Relaxed structures: Ca4AsI5

In Ca4AsI5, every As atom was replaced by P or Bi. Each began in the structure of Ca4AsI5, and the atoms and the lattice relaxed within its symmetry.

Ca4PI5 (I4/mmm), held on the lattice of Ca4AsI5, relaxed in PBE+D3(BJ) (VASP):
{"group": "I4/mmm", "cell": {"a": 6.132, "c": 20.767}, "sites": [["Ca", "4c", 0, 0.5, 0], ["Ca", "4e", 0, 0, 0.3687], ["I", "2a", 0, 0, 0], ["I", "8g", 0, 0.5, 0.1521], ["P", "2b", 0, 0, 0.5]]}
